Relaxed surfaces of TiOs2Hf2Pd2 (I4/mmm)

Miller indices refer to the conventional cell with roughly a = 3.2 Å, c = 21.9 Å. A slab's termination, or an adsorbate's site, needn't be the most stable one. Unless it was free, the lattice is the bulk crystal's, which may come from another functional.

A (001) slab (2 Hf, 2 Os, 2 Pd and 1 Ti atoms), relaxed in PBEsol:
7
Lattice="3.1947 0 0 0 3.1947 0 0 0 24.26" pbc="T T F"
Pd 0 0 7.419
Hf 1.597 1.597 8.977
Os 0 0 10.626
Ti 1.597 1.597 12.13
Os 0 0 13.634
Hf 1.597 1.597 15.283
Pd 0 0 16.841
